Relaxed crystal structures

Li2MgGeTe4 (I-4), relaxed in r2SCAN+rVV10:
{"group": "I-4", "cell": {"a": 6.433, "c": 11.986}, "sites": [["Li", "2a", 0, 0, 0], ["Li", "2c", 0, 0.5, 0.25], ["Mg", "2b", 0, 0, 0.5], ["Ge", "2d", 0, 0.5, 0.75], ["Te", "8g", 0.2303, 0.2604, 0.8731]]}

Li2ThTe3 (C2/m), relaxed in r2SCAN+rVV10:
{"group": "C2/m", "cell": {"a": 7.625, "b": 13.216, "c": 7.45, "beta": 110}, "sites": [["Li", "2a", 0, 0, 0], ["Li", "2d", 0, 0.5, 0.5], ["Li", "4g", 0, 0.3273, 0], ["Th", "4h", 0, 0.1661, 0.5], ["Te", "4i", 0.2536, 0, 0.7602], ["Te", "8j", 0.2504, 0.3344, 0.7555]]}
